Relaxed structures: La(111) on CaF2(110) (fluorite structure)

The metal film is strained to fit the substrate, and the learned potential PET-MAD placed it. DFT then relaxed the substrate's upper half and the film's two nearest planes, with the rest of the film rigid.

The strained film alone (40 La atoms), relaxed in r2SCAN+rVV10:
40
Lattice="3.8298 5.4162 0 -15.3192 10.8323 0 0 0 30.4952" pbc="T T F"
La 1.448 4.141 16.026
La -1.558 6.296 16.04
La -11.212 9.034 16.049
La -7.721 10.645 16.027
La -14.244 11.15 16.036
La -1.941 2.47 16.069
La -5.04 4.674 16.073
La -8.096 6.891 16.056
La -4.632 8.487 16.085
La -10.776 12.745 16.069
La -0.714 4.236 18.885
La 2.705 5.844 18.905
La -3.801 6.434 18.885
La -0.361 8.064 18.927
La -6.836 8.613 18.911
La -3.431 10.195 18.877
La -9.924 10.694 18.87
La -6.504 12.349 18.895
La -13.004 12.9 18.885
La -9.533 14.503 18.914
La 0.113 2.203 21.978
La -2.951 4.369 21.978
La 0.496 5.994 21.978
La -6.015 6.535 21.978
La -2.568 8.16 21.978
La -9.078 8.702 21.978
La -5.632 10.327 21.978
La -12.142 10.868 21.978
La -8.696 12.493 21.978
La -11.759 14.66 21.978
La -2.057 2.383 24.998
La 1.39 4.008 24.998
La -5.121 4.55 24.998
La -1.674 6.174 24.998
La -8.185 6.716 24.998
La -4.738 8.341 24.998
La -11.249 8.882 24.998
La -7.802 10.507 24.998
La -14.313 11.049 24.998
La -10.866 12.674 24.998

The substrate's slab alone (30 Ca and 60 F atoms), relaxed in r2SCAN+rVV10:
90
Lattice="3.8298 5.4162 0 -15.3192 10.8323 0 0 0 30.4952" pbc="T T F"
F -5.745 4.127 5.501
F -1.915 4.127 5.501
F 1.915 4.127 5.501
F -5.745 6.711 5.5
F -1.915 6.711 5.5
F 1.915 6.711 5.5
F -13.404 9.543 5.501
F -9.575 9.543 5.501
F -5.745 9.543 5.501
F -13.405 12.127 5.5
F -9.575 12.127 5.5
F -5.745 12.127 5.5
Ca 0 0.003 5.657
Ca -7.66 5.419 5.657
Ca -3.83 5.419 5.657
Ca 0 5.419 5.657
Ca -11.49 10.835 5.657
Ca -7.66 10.835 5.657
F 0 1.362 7.443
Ca -1.915 2.71 7.361
Ca 1.915 2.71 7.361
F -3.83 4.058 7.443
F 0 4.058 7.443
F -7.66 6.779 7.443
F -3.83 6.779 7.443
F 0 6.778 7.443
Ca -9.575 8.126 7.361
Ca -5.745 8.126 7.361
Ca -1.915 8.126 7.361
F -11.49 9.475 7.443
F -7.66 9.475 7.443
F -3.83 9.475 7.443
F -11.49 12.195 7.443
F -7.66 12.195 7.443
Ca -9.575 13.542 7.361
F -11.49 14.891 7.443
Ca 0 0 9.341
F -1.915 1.354 9.341
F -5.745 4.062 9.341
F -1.915 4.062 9.341
F 1.915 4.062 9.341
Ca -7.66 5.416 9.341
Ca -3.83 5.416 9.341
Ca 0 5.416 9.341
F -9.575 6.77 9.341
F -5.745 6.77 9.341
F -1.915 6.77 9.341
F -13.404 9.478 9.341
F -9.575 9.478 9.341
F -5.745 9.478 9.341
Ca -11.489 10.832 9.341
Ca -7.66 10.832 9.341
F -13.404 12.186 9.341
F -9.575 12.186 9.341
F 0 1.36 11.239
F -3.83 4.056 11.239
F 0 4.056 11.239
F -7.66 6.776 11.239
F -3.83 6.776 11.239
F 0 6.776 11.239
F -11.49 9.473 11.239
F -7.66 9.473 11.239
F -3.83 9.473 11.239
F -11.49 12.192 11.239
F -7.66 12.192 11.239
F -11.49 14.889 11.239
Ca -1.915 2.708 11.321
Ca 1.915 2.708 11.321
Ca -9.575 8.125 11.321
Ca -5.745 8.125 11.321
Ca -1.915 8.125 11.321
Ca -9.575 13.541 11.321
Ca 0 0.001 13.025
Ca -7.66 5.417 13.025
Ca -3.83 5.417 13.025
Ca 0 5.417 13.025
Ca -11.49 10.833 13.025
Ca -7.66 10.833 13.025
F -5.745 4.126 13.18
F -1.915 4.126 13.18
F 1.915 4.126 13.18
F -5.745 6.71 13.18
F -1.915 6.71 13.18
F 1.915 6.71 13.18
F -13.405 9.542 13.18
F -9.575 9.542 13.18
F -5.745 9.542 13.18
F -13.404 12.126 13.18
F -9.575 12.126 13.18
F -5.745 12.126 13.18

The strained film alone (40 La atoms), relaxed in r2SCAN+rVV10:
40
Lattice="3.8298 5.4162 0 -15.3192 10.8323 0 0 0 30.4952" pbc="T T F"
La -1.329 2.108 15.541
La 2.118 3.733 15.541
La -4.393 4.274 15.541
La -0.946 5.899 15.541
La -7.456 6.441 15.541
La -4.01 8.066 15.541
La -10.52 8.607 15.541
La -7.074 10.232 15.541
La -13.584 10.774 15.541
La -10.137 12.399 15.541
La -0.064 3.877 18.39
La 3.383 5.502 18.39
La -3.128 6.044 18.39
La 0.319 7.669 18.39
La -6.191 8.21 18.39
La -2.745 9.835 18.39
La -9.255 10.377 18.39
La -5.808 12.002 18.39
La -12.319 12.543 18.39
La -8.872 14.168 18.39
La 0.8 1.869 21.469
La -2.264 4.035 21.469
La 1.183 5.66 21.469
La -5.327 6.202 21.469
La -1.881 7.827 21.469
La -8.391 8.368 21.469
La -4.944 9.993 21.469
La -11.455 10.535 21.469
La -8.008 12.16 21.469
La -11.072 14.326 21.469
La -1.37 2.05 24.489
La 2.077 3.674 24.489
La -4.434 4.216 24.489
La -0.987 5.841 24.489
La -7.498 6.382 24.489
La -4.051 8.007 24.489
La -10.562 8.549 24.489
La -7.115 10.174 24.489
La -13.625 10.715 24.489
La -10.179 12.34 24.489
